Relaxed surfaces of Ba2Sb2Te5 (P212121)

Miller indices refer to the conventional cell with roughly a = 21.8 Å, b = 4.7 Å, c = 12.9 Å. A slab's termination, or an adsorbate's site, needn't be the most stable one. Unless it was free, the lattice is the bulk crystal's, which may come from another functional.

A (100) slab (8 Ba, 8 Sb and 20 Te atoms), relaxed in r2SCAN:
36
Lattice="4.6334 0 0 0 12.8074 0 0 0 38.3809" pbc="T T F"
Te 3.451 3.262 7.811
Ba 1.125 5.523 8.919
Te 1.111 0.001 9.729
Sb 3.473 1.827 10.172
Te 3.431 7.644 10.527
Sb 0.972 9.381 11.579
Te 1.066 3.927 11.734
Te 3.461 11.153 12.84
Ba 1.159 0.953 13.282
Ba 3.369 5.518 13.621
Te 1.091 8.139 14.119
Sb 3.615 10.003 15.444
Te 3.485 2.4 15.468
Te 1.18 11.811 16.214
Sb 0.837 4.337 16.528
Te 3.529 6.439 17.106
Ba 3.456 0.558 18.572
Te 1.098 3.219 19.023
Te 3.535 9.623 19.358
Ba 1.177 6.962 19.809
Te 1.105 0.035 21.275
Sb 3.796 10.74 21.853
Te 3.454 5.407 22.167
Sb 1.019 3.599 22.937
Te 1.148 8.804 22.913
Te 3.543 1.736 24.262
Ba 1.265 11.922 24.76
Ba 3.474 7.356 25.099
Te 1.173 4.749 25.541
Te 3.568 10.331 26.647
Sb 3.662 2.977 26.802
Te 1.202 1.241 27.854
Sb 1.161 8.231 28.209
Te 3.522 6.405 28.652
Ba 3.508 11.927 29.462
Te 1.182 9.666 30.57
